Relaxed crystal structures

PHF2 (P212121), relaxed in r2SCAN+D4:
{"group": "P2_12_12_1", "cell": {"a": 4.326, "b": 6.191, "c": 7.618}, "sites": [["P", "4a", 0.2152, 0.1004, 0.0727], ["H", "4a", 0.0074, 0.951, -0.004], ["F", "4a", 0.0459, 0.0759, 0.6469], ["F", "4a", 0.0364, 0.1346, 0.2539]]}

PSF3 (R3m), relaxed in r2SCAN+D4:
{"group": "R3m", "cell": {"a": 8.146, "c": 5.718}, "sites": [["P", "3a", 0, 0, 0], ["S", "3a", 0, 0, 0.3265], ["F", "9b", 0.0962, 0.1924, -0.1274]]}

PSF3 (P21/c), relaxed in r2SCAN+D4:
{"group": "P2_1/c", "cell": {"a": 9.518, "b": 4.496, "c": 8.966, "beta": 107.32}, "sites": [["P", "4e", 0.212, 0.458, 0.1905], ["S", "4e", 0.3675, 0.2769, 0.3409], ["F", "4e", 0.1022, 0.257, 0.0711], ["F", "4e", 0.1014, 0.6442, 0.247], ["F", "4e", 0.2479, 0.6826, 0.0777]]}

PHF4 (Cmcm), relaxed in r2SCAN+D4:
{"group": "Cmcm", "cell": {"a": 5.322, "b": 9.009, "c": 6.098}, "sites": [["P", "4c", 0, 0.1706, 0.25], ["H", "4c", 0, 0.3243, 0.25], ["F", "8f", 0, 0.172, 0.5147], ["F", "8g", 0.2441, 0.0783, 0.25]]}

PClF4 (Cmcm), relaxed in r2SCAN+D4:
{"group": "Cmcm", "cell": {"a": 5.908, "b": 10.847, "c": 6.183}, "sites": [["P", "4c", 0, 0.1896, 0.25], ["Cl", "4c", 0, 0.3732, 0.25], ["F", "8f", 0, 0.1879, 0.5082], ["F", "8g", 0.222, 0.1141, 0.25]]}

POF3 (P21/c), relaxed in r2SCAN+D4:
{"group": "P2_1/c", "cell": {"a": 7.975, "b": 4.315, "c": 8.101, "beta": 90.86}, "sites": [["P", "4e", 0.2584, 0.4629, 0.1445], ["O", "4e", 0.3595, 0.2663, 0.2493], ["F", "4e", 0.1348, 0.2946, 0.0284], ["F", "4e", 0.1378, 0.6841, 0.2319], ["F", "4e", 0.3454, 0.6824, 0.0266]]}

PSF3 (P-3m1), relaxed in r2SCAN+D4:
{"group": "P-3m1", "cell": {"a": 6.549, "c": 5.781}, "sites": [["P", "2d", "1/3", "2/3", 0.3019], ["S", "2d", "1/3", "2/3", 0.6259], ["F", "6i", 0.2135, 0.427, 0.177]]}

PSF3 (Pnma), relaxed in r2SCAN+D4:
{"group": "Pnma", "cell": {"a": 10.932, "b": 7.6, "c": 4.488}, "sites": [["P", "4c", 0.9098, 0.25, 0.2035], ["S", "4c", 0.0673, 0.25, 0.0409], ["F", "4c", 0.8017, 0.25, -0.0166], ["F", "8d", 0.872, 0.0953, 0.4049]]}
